Relaxed surfaces of VP2O7 (P-1)

Miller indices refer to the conventional cell with roughly a = 4.8 Å, b = 6.8 Å, c = 7.9 Å, alpha = 91.7°, beta = 93.2°, gamma = 105.2°. A slab's termination, or an adsorbate's site, needn't be the most stable one. Unless it was free, the lattice is the bulk crystal's, which may come from another functional.

A (110) slab (56 O, 16 P and 8 V atoms, net moment 8 μB), relaxed in r2SCAN:
80
Lattice="7.944 0 0 -0.0596 9.3201 0 0 0 28.0008" pbc="T T F"
O 0.993 9.069 6.43
O 0.121 3.438 7.242
P 0.959 0.052 7.845
O 7.5 0.837 8.206
O 2.129 1.011 8.35
O 2.466 3.664 8.292
P 0.948 3.978 8.306
O 0.785 5.539 8.498
O 4.953 0.867 8.667
V 3.406 2.144 8.922
O 0.882 8.204 8.867
O 6.238 8.1 8.951
P 6.296 0.319 9.093
V 7.579 6.783 9.102
O 6.149 5.44 9.241
O 4.849 3.297 9.386
O 0.483 3.4 9.77
P 5.244 4.596 10.091
O 6.641 0.772 10.522
O 2.604 2.287 10.61
O 3.993 5.319 10.572
O 7.786 6.756 10.901
P 1.35 3.076 11.051
O 6.092 4.194 11.401
O 1.744 4.39 11.711
O 2.244 7.057 11.675
P 0.801 7.454 11.886
O 0.635 8.95 11.922
O 0.452 2.293 11.972
V 7.168 0.836 12.298
V 3.178 5.476 12.291
O 5.919 8.679 12.605
O 5.747 2.066 12.708
P 5.592 3.569 12.79
O 4.619 6.58 12.809
O 4.126 3.94 12.95
O 0.282 6.826 13.249
P 4.984 7.895 13.475
O 6.477 4.188 13.869
O 2.376 5.673 14.033
O 3.763 8.652 13.968
O 7.666 0.817 14.131
P 1.155 6.43 14.525
O 5.857 7.499 14.752
O 2.072 1.065 15.051
P 0.607 1.436 15.211
O 1.52 7.745 15.192
O 0.452 2.939 15.292
O 0.22 5.646 15.396
V 6.975 4.169 15.703
V 2.961 8.849 15.71
O 5.746 2.712 16.029
O 5.504 5.375 16.079
P 5.338 6.871 16.115
O 4.455 0.615 16.289
O 3.895 7.268 16.325
O 0.106 0.811 16.6
P 4.849 1.929 16.95
O 6.297 7.569 17.1
O 3.594 2.718 17.391
O 2.146 9.006 17.429
O 7.502 4.233 17.478
P 0.955 0.408 17.91
O 5.715 1.605 18.231
O 1.349 1.708 18.615
O -0.01 8.885 18.76
P 7.846 4.686 18.908
V 6.504 7.542 18.898
O 7.845 6.225 19.05
V 2.792 2.861 19.078
O 5.257 6.121 19.133
O 1.245 4.138 19.334
O 5.354 8.786 19.503
P 5.251 1.027 19.695
O 3.733 1.341 19.708
O 4.069 3.994 19.651
O 6.642 4.168 19.795
P 5.239 4.953 20.155
O 6.077 1.567 20.759
O 5.146 5.256 21.571

A (110) slab with H2O added as an adsorbate (2 H, 43 O, 12 P and 6 V atoms, net moment 6 μB), relaxed in r2SCAN with the first 18 atoms held:
63
Lattice="7.944 0 0 -0.0596 9.3201 0 0 0 24.6185" pbc="T T F"
O 0.908 8.96 5.229
O -0.022 3.546 5.982
P 0.926 0.041 6.623
O 2.376 3.678 6.921
O 7.484 0.86 6.98
O 2.109 1.022 7.029
P 0.871 4.034 7.015
O 0.775 5.6 7.252
O 4.937 0.89 7.45
V 3.355 2.199 7.575
O 6.231 8.107 7.699
O 0.874 8.257 7.718
P 6.274 0.327 7.857
O 4.764 3.41 7.929
V 7.589 6.821 7.915
O 6.143 5.499 7.972
O 0.461 3.447 8.482
P 5.203 4.625 8.743
O 6.618 0.75 9.293
O 2.606 2.358 9.277
O 3.979 5.347 9.279
O 7.82 6.75 9.746
P 1.341 3.122 9.757
O 6.032 4.069 10
O 1.738 4.425 10.434
O 2.295 7.088 10.43
O 0.671 8.987 10.626
O 0.459 2.304 10.655
P 0.86 7.495 10.68
V 7.183 0.826 11.036
V 3.213 5.503 11.014
P 5.56 3.531 11.421
O 5.894 8.706 11.435
O 5.743 2.04 11.469
O 4.708 6.527 11.541
O 4.108 3.908 11.618
O 0.445 7.022 12.143
P 5.011 7.831 12.285
O 6.505 4.264 12.398
O 7.763 0.879 12.806
O 2.471 5.686 12.777
O 3.701 8.444 12.769
P 1.279 6.413 13.367
O 5.937 7.454 13.522
O 0.326 5.516 14.105
P 0.307 1.367 14.166
O 0.278 2.912 14.249
V 6.867 4.198 14.194
O 1.706 7.572 14.272
O 1.67 0.859 14.525
O 4.684 0.56 14.551
V 3.136 8.752 14.619
O 5.674 2.811 14.711
O 5.749 5.396 14.914
P 5.636 6.969 15.033
O 7.152 0.887 15.217
O 4.138 7.28 15.228
P 5.633 1.444 15.404
O 6.582 7.539 15.98
O 3.088 0.003 16.55
H 2.372 0.643 16.661
H 3.951 0.484 16.84
O 5.237 1.381 16.827

A (110) slab with H2O added as an adsorbate (2 H, 43 O, 12 P and 6 V atoms, net moment 6 μB), relaxed in r2SCAN with the first 18 atoms held:
63
Lattice="7.944 0 0 -0.0596 9.3201 0 0 0 24.6185" pbc="T T F"
O 0.908 8.96 5.229
O -0.022 3.546 5.982
P 0.926 0.041 6.623
O 2.376 3.678 6.921
O 7.484 0.86 6.98
O 2.109 1.022 7.029
P 0.871 4.034 7.015
O 0.775 5.6 7.252
O 4.937 0.89 7.45
V 3.355 2.199 7.575
O 6.231 8.107 7.699
O 0.874 8.257 7.718
P 6.274 0.327 7.857
O 4.764 3.41 7.929
V 7.589 6.821 7.915
O 6.143 5.499 7.972
O 0.461 3.447 8.482
P 5.203 4.625 8.743
O 6.623 0.748 9.29
O 2.609 2.349 9.274
O 4.009 5.367 9.338
P 1.347 3.116 9.75
O 7.799 6.724 9.728
O 6.047 4.072 9.994
O 1.745 4.417 10.422
O 2.263 7.063 10.49
O 0.655 8.955 10.622
O 0.473 2.294 10.653
P 0.818 7.463 10.683
V 7.196 0.849 11.024
V 3.196 5.471 11.064
O 5.764 2.041 11.444
P 5.621 3.555 11.449
O 5.897 8.704 11.41
O 4.15 3.924 11.633
O 4.608 6.603 11.72
O 0.325 6.943 12.107
P 5.003 7.932 12.315
O 6.561 4.215 12.43
O 7.79 0.761 12.786
O 2.346 5.619 12.783
O 3.753 8.738 12.792
P 1.162 6.384 13.353
O 5.842 7.665 13.656
O 1.608 7.625 14.132
P 0.204 1.305 14.163
O 0.276 2.814 14.19
O 0.21 5.571 14.169
O 5.545 2.7 14.409
V 6.825 4.14 14.385
O 5.24 5.353 14.456
V 2.979 8.885 14.463
O 1.553 0.757 14.644
P 5.268 6.784 14.871
O 4.385 0.624 15.123
O 6.98 0.78 15.126
O 3.912 7.375 15.202
P 5.578 1.585 15.455
O 6.883 4.218 16.132
O 6.243 7.058 16.052
H 6.692 6.243 16.349
H 6.389 3.523 16.665
O 5.599 2.024 16.862

A (110) slab with H2O added as an adsorbate (2 H, 43 O, 12 P and 6 V atoms, net moment 6 μB), relaxed in r2SCAN with the first 18 atoms held:
63
Lattice="7.944 0 0 -0.0596 9.3201 0 0 0 24.6185" pbc="T T F"
O 0.908 8.96 5.229
O -0.022 3.546 5.982
P 0.926 0.041 6.623
O 2.376 3.678 6.921
O 7.484 0.86 6.98
O 2.109 1.022 7.029
P 0.871 4.034 7.015
O 0.775 5.6 7.252
O 4.937 0.89 7.45
V 3.355 2.199 7.575
O 6.231 8.107 7.699
O 0.874 8.257 7.718
P 6.274 0.327 7.857
O 4.764 3.41 7.929
V 7.589 6.821 7.915
O 6.143 5.499 7.972
O 0.461 3.447 8.482
P 5.203 4.625 8.743
O 6.631 0.73 9.294
O 2.609 2.346 9.273
O 4.017 5.368 9.35
O 7.809 6.722 9.728
P 1.346 3.112 9.752
O 6.047 4.052 9.981
O 1.754 4.409 10.427
O 2.269 7.057 10.514
O 0.471 2.284 10.648
P 0.819 7.447 10.701
O 0.655 8.94 10.664
V 7.191 0.828 11.04
V 3.205 5.471 11.079
O 5.738 2.013 11.421
P 5.612 3.522 11.421
O 5.902 8.682 11.438
O 4.156 3.915 11.637
O 4.615 6.578 11.764
O 0.321 6.902 12.112
O 6.587 4.19 12.378
P 5.028 7.905 12.369
O 7.764 0.83 12.807
O 2.344 5.581 12.797
O 3.773 8.71 12.837
P 1.156 6.345 13.359
O 5.896 7.643 13.676
O 1.6 7.588 14.139
P 0.173 1.301 14.218
O 0.209 5.511 14.169
O 0.179 2.827 14.305
V 6.749 4.154 14.277
O 5.521 2.686 14.393
O 5.382 5.359 14.492
V 2.988 8.812 14.509
O 1.517 0.749 14.664
P 5.393 6.834 14.997
O 6.928 0.773 15.146
O 4.346 0.621 15.158
O 3.937 7.314 15.161
P 5.535 1.593 15.482
O 6.287 7.019 16.144
O 6.975 4.304 16.307
H 6.789 5.229 16.585
H 6.409 3.658 16.795
O 5.559 2.063 16.872

A (110) slab with H2O added as an adsorbate (2 H, 43 O, 12 P and 6 V atoms, net moment 6 μB), relaxed in r2SCAN with the first 18 atoms held:
63
Lattice="7.944 0 0 -0.0596 9.3201 0 0 0 24.6185" pbc="T T F"
O 0.908 8.96 5.229
O -0.022 3.546 5.982
P 0.926 0.041 6.623
O 2.376 3.678 6.921
O 7.484 0.86 6.98
O 2.109 1.022 7.029
P 0.871 4.034 7.015
O 0.775 5.6 7.252
O 4.937 0.89 7.45
V 3.355 2.199 7.575
O 6.231 8.107 7.699
O 0.874 8.257 7.718
P 6.274 0.327 7.857
O 4.764 3.41 7.929
V 7.589 6.821 7.915
O 6.143 5.499 7.972
O 0.461 3.447 8.482
P 5.203 4.625 8.743
O 6.625 0.753 9.288
O 2.61 2.348 9.274
O 4.008 5.366 9.339
P 1.347 3.115 9.749
O 7.802 6.717 9.726
O 6.045 4.069 9.995
O 1.747 4.416 10.422
O 2.265 7.061 10.496
O 0.652 8.95 10.613
O 0.475 2.292 10.653
P 0.818 7.461 10.682
V 7.195 0.847 11.024
V 3.195 5.467 11.065
O 5.889 8.702 11.399
O 5.77 2.043 11.452
P 5.623 3.557 11.453
O 4.149 3.923 11.633
O 4.6 6.599 11.731
O 0.323 6.942 12.105
P 4.998 7.935 12.311
O 6.556 4.22 12.435
O 7.804 0.751 12.778
O 2.336 5.606 12.787
O 3.751 8.746 12.785
P 1.161 6.386 13.351
O 5.843 7.671 13.648
O 1.615 7.627 14.127
P 0.207 1.31 14.154
O 0.284 2.817 14.164
O 0.196 5.595 14.178
O 5.544 2.702 14.41
V 6.833 4.146 14.392
O 5.262 5.365 14.491
V 2.977 8.892 14.458
O 1.557 0.762 14.642
P 5.277 6.804 14.876
O 4.391 0.624 15.116
O 6.987 0.787 15.119
O 3.913 7.378 15.196
P 5.579 1.586 15.45
O 6.907 4.172 16.132
O 6.251 7.113 16.052
H 6.749 6.327 16.337
H 6.414 3.481 16.674
O 5.607 2.01 16.862

A (110) slab with NH3 added as an adsorbate (3 H, 1 N, 42 O, 12 P and 6 V atoms, net moment 6 μB), relaxed in r2SCAN with the first 18 atoms held:
64
Lattice="7.944 0 0 -0.0596 9.3201 0 0 0 24.6185" pbc="T T F"
O 0.908 8.96 5.229
O -0.022 3.546 5.982
P 0.926 0.041 6.623
O 2.376 3.678 6.921
O 7.484 0.86 6.98
O 2.109 1.022 7.029
P 0.871 4.034 7.015
O 0.775 5.6 7.252
O 4.937 0.89 7.45
V 3.355 2.199 7.575
O 6.231 8.107 7.699
O 0.874 8.257 7.718
P 6.274 0.327 7.857
O 4.764 3.41 7.929
V 7.589 6.821 7.915
O 6.143 5.499 7.972
O 0.461 3.447 8.482
P 5.203 4.625 8.743
O 6.617 0.714 9.304
O 2.608 2.352 9.273
O 4.005 5.365 9.318
O 7.812 6.734 9.744
P 1.341 3.115 9.755
O 6.039 4.052 9.987
O 1.747 4.415 10.429
O 2.278 7.074 10.482
O 0.46 2.287 10.642
P 0.832 7.46 10.709
O 0.651 8.952 10.678
V 3.21 5.496 11.048
V 7.18 0.813 11.053
O 5.717 2.012 11.423
P 5.56 3.505 11.399
O 5.905 8.684 11.514
O 4.118 3.903 11.619
O 4.638 6.56 11.685
O 0.387 6.941 12.147
O 6.527 4.22 12.373
P 5.016 7.859 12.403
O 7.754 0.923 12.807
O 2.404 5.583 12.782
O 3.782 8.572 12.948
P 1.216 6.319 13.371
O 5.948 7.457 13.636
O 0.263 5.435 14.12
P 0.204 1.307 14.234
V 6.775 4.112 14.182
O 1.675 7.48 14.25
O 5.538 2.672 14.403
O 0.183 2.845 14.416
O 1.544 0.76 14.619
V 3.042 8.691 14.761
O 5.679 5.319 14.921
O 6.953 0.766 15.148
P 5.62 6.892 15.114
O 4.377 0.592 15.194
O 4.13 7.23 15.329
P 5.567 1.583 15.506
O 6.585 7.377 16.094
H 1.202 8.316 16.622
N 2.188 8.566 16.704
O 5.574 2.017 16.898
H 2.311 0.127 17.205
H 2.664 7.849 17.242

A (110) slab with NH3 added as an adsorbate (3 H, 1 N, 42 O, 12 P and 6 V atoms, net moment 6 μB), relaxed in r2SCAN with the first 18 atoms held:
64
Lattice="7.944 0 0 -0.0596 9.3201 0 0 0 24.6185" pbc="T T F"
O 0.908 8.96 5.229
O -0.022 3.546 5.982
P 0.926 0.041 6.623
O 2.376 3.678 6.921
O 7.484 0.86 6.98
O 2.109 1.022 7.029
P 0.871 4.034 7.015
O 0.775 5.6 7.252
O 4.937 0.89 7.45
V 3.355 2.199 7.575
O 6.231 8.107 7.699
O 0.874 8.257 7.718
P 6.274 0.327 7.857
O 4.764 3.41 7.929
V 7.589 6.821 7.915
O 6.143 5.499 7.972
O 0.461 3.447 8.482
P 5.203 4.625 8.743
O 6.613 0.721 9.305
O 2.609 2.352 9.273
O 4.003 5.358 9.317
O 7.813 6.733 9.74
P 1.345 3.118 9.755
O 6.041 4.046 9.985
O 1.752 4.415 10.436
O 2.281 7.072 10.467
O 0.462 2.291 10.644
O 0.662 8.958 10.648
P 0.837 7.464 10.698
V 7.197 0.811 11.046
V 3.215 5.506 11.054
P 5.57 3.512 11.403
O 5.75 2.022 11.454
O 5.943 8.676 11.526
O 4.133 3.91 11.636
O 4.656 6.562 11.65
O 0.388 6.955 12.134
O 6.547 4.252 12.361
P 4.962 7.892 12.359
O 7.811 0.905 12.809
O 2.417 5.631 12.795
O 3.741 8.564 12.888
P 1.234 6.389 13.378
O 5.898 7.435 13.64
V 6.863 4.111 14.142
O 0.271 5.489 14.121
P 0.283 1.338 14.205
O 0.277 2.894 14.319
O 1.636 7.55 14.25
O 5.648 2.704 14.381
O 1.644 0.855 14.606
V 2.978 8.788 14.893
O 4.576 0.555 14.997
O 5.699 5.297 14.994
P 5.478 6.819 15.01
O 7.094 0.837 15.183
O 4.067 7.17 15.373
P 5.625 1.576 15.466
O 6.534 7.446 15.983
N 2.489 8.845 16.644
O 5.582 2.012 16.86
H 6.564 7.031 16.852
H 1.911 0.209 17.029
H 2.895 8.235 17.342

A (110) slab with NH3 added as an adsorbate (3 H, 1 N, 42 O, 12 P and 6 V atoms, net moment 6 μB), relaxed in r2SCAN with the first 18 atoms held:
64
Lattice="7.944 0 0 -0.0596 9.3201 0 0 0 24.6185" pbc="T T F"
O 0.908 8.96 5.229
O -0.022 3.546 5.982
P 0.926 0.041 6.623
O 2.376 3.678 6.921
O 7.484 0.86 6.98
O 2.109 1.022 7.029
P 0.871 4.034 7.015
O 0.775 5.6 7.252
O 4.937 0.89 7.45
V 3.355 2.199 7.575
O 6.231 8.107 7.699
O 0.874 8.257 7.718
P 6.274 0.327 7.857
O 4.764 3.41 7.929
V 7.589 6.821 7.915
O 6.143 5.499 7.972
O 0.461 3.447 8.482
P 5.203 4.625 8.743
O 6.636 0.732 9.292
O 2.608 2.347 9.273
O 4.008 5.366 9.338
O 7.804 6.727 9.726
P 1.343 3.11 9.752
O 6.044 4.067 9.991
O 1.746 4.41 10.427
O 2.265 7.057 10.512
O 0.47 2.282 10.649
P 0.814 7.443 10.704
O 0.648 8.936 10.687
V 7.182 0.83 11.039
V 3.202 5.468 11.068
O 5.732 2.019 11.42
P 5.605 3.528 11.43
O 5.892 8.682 11.417
O 4.142 3.91 11.631
O 4.625 6.564 11.741
O 0.313 6.871 12.105
P 5.015 7.9 12.343
O 6.558 4.189 12.408
O 7.744 0.847 12.812
O 2.358 5.585 12.798
O 3.751 8.688 12.798
P 1.162 6.34 13.353
O 5.886 7.652 13.65
O 1.591 7.595 14.12
P 0.156 1.308 14.223
O 0.236 5.504 14.183
O 0.175 2.831 14.332
V 6.745 4.177 14.327
O 5.514 2.729 14.495
V 2.974 8.825 14.476
O 5.446 5.41 14.62
O 1.499 0.748 14.668
P 5.409 6.924 15.022
O 4.328 0.634 15.086
O 6.916 0.78 15.153
O 3.929 7.335 15.151
P 5.518 1.572 15.516
O 6.295 7.23 16.144
N 7.099 4.33 16.413
H 0.122 4.112 16.625
H 6.922 5.301 16.686
O 5.495 1.915 16.938
H 6.499 3.692 16.944

A (110) slab with NH3 added as an adsorbate (3 H, 1 N, 42 O, 12 P and 6 V atoms, net moment 6 μB), relaxed in r2SCAN with the first 18 atoms held:
64
Lattice="7.944 0 0 -0.0596 9.3201 0 0 0 24.6185" pbc="T T F"
O 0.908 8.96 5.229
O -0.022 3.546 5.982
P 0.926 0.041 6.623
O 2.376 3.678 6.921
O 7.484 0.86 6.98
O 2.109 1.022 7.029
P 0.871 4.034 7.015
O 0.775 5.6 7.252
O 4.937 0.89 7.45
V 3.355 2.199 7.575
O 6.231 8.107 7.699
O 0.874 8.257 7.718
P 6.274 0.327 7.857
O 4.764 3.41 7.929
V 7.589 6.821 7.915
O 6.143 5.499 7.972
O 0.461 3.447 8.482
P 5.203 4.625 8.743
O 6.623 0.716 9.302
O 2.608 2.35 9.273
O 4.004 5.364 9.316
O 7.815 6.735 9.742
P 1.342 3.114 9.755
O 6.04 4.055 9.988
O 1.747 4.417 10.425
O 2.282 7.074 10.485
O 0.461 2.288 10.644
P 0.835 7.46 10.708
O 0.657 8.952 10.68
V 3.212 5.493 11.048
V 7.182 0.81 11.051
O 5.717 2.008 11.422
P 5.561 3.501 11.398
O 5.912 8.676 11.504
O 4.118 3.898 11.616
O 4.643 6.55 11.686
O 0.386 6.933 12.143
O 6.526 4.215 12.374
P 5.018 7.855 12.395
O 7.749 0.927 12.807
O 2.405 5.582 12.786
O 3.78 8.569 12.927
P 1.216 6.322 13.369
O 5.949 7.46 13.632
O 0.262 5.441 14.122
P 0.205 1.312 14.23
V 6.776 4.117 14.182
O 1.673 7.488 14.244
O 5.539 2.679 14.418
O 0.186 2.851 14.412
O 1.545 0.767 14.616
V 3.041 8.698 14.745
O 5.676 5.323 14.914
O 6.96 0.772 15.147
P 5.613 6.897 15.108
O 4.389 0.586 15.161
O 4.121 7.231 15.312
P 5.569 1.578 15.508
O 6.569 7.382 16.097
H 1.253 8.349 16.652
N 2.235 8.615 16.708
O 5.552 1.981 16.909
H 2.352 0.197 17.169
H 2.728 7.93 17.271

A (110) slab (42 O, 12 P and 6 V atoms, net moment 6 μB), relaxed in r2SCAN with the first 18 atoms held:
60
Lattice="7.944 0 0 -0.0596 9.3201 0 0 0 24.6185" pbc="T T F"
O 0.908 8.96 5.229
O -0.022 3.546 5.982
P 0.926 0.041 6.623
O 2.376 3.678 6.921
O 7.484 0.86 6.98
O 2.109 1.022 7.029
P 0.871 4.034 7.015
O 0.775 5.6 7.252
O 4.937 0.89 7.45
V 3.355 2.199 7.575
O 6.231 8.107 7.699
O 0.874 8.257 7.718
P 6.274 0.327 7.857
O 4.764 3.41 7.929
V 7.589 6.821 7.915
O 6.143 5.499 7.972
O 0.461 3.447 8.482
P 5.203 4.625 8.743
O 6.632 0.72 9.3
O 2.609 2.351 9.274
O 4.004 5.36 9.326
O 7.812 6.733 9.733
P 1.342 3.112 9.752
O 6.038 4.053 9.99
O 1.74 4.417 10.423
O 2.279 7.064 10.493
O 0.467 2.288 10.646
P 0.829 7.451 10.705
O 0.666 8.945 10.681
V 7.199 0.816 11.055
V 3.197 5.477 11.056
O 5.729 2.008 11.427
P 5.565 3.503 11.405
O 5.927 8.665 11.462
O 4.116 3.888 11.616
O 4.655 6.536 11.689
O 0.356 6.902 12.12
O 6.526 4.22 12.377
P 5.051 7.842 12.359
O 7.765 0.91 12.811
O 2.39 5.594 12.784
O 3.784 8.603 12.835
P 1.19 6.33 13.366
O 5.934 7.511 13.629
O 0.25 5.457 14.137
V 6.75 4.133 14.196
O 1.63 7.545 14.181
P 0.179 1.306 14.252
O 5.522 2.698 14.4
O 0.164 2.846 14.406
V 3.038 8.757 14.535
O 1.517 0.743 14.66
O 5.617 5.355 14.856
O 4.346 0.612 15.08
O 6.916 0.773 15.134
P 5.522 6.921 15.095
O 4.018 7.275 15.186
P 5.529 1.591 15.491
O 6.415 7.408 16.129
O 5.483 1.986 16.887
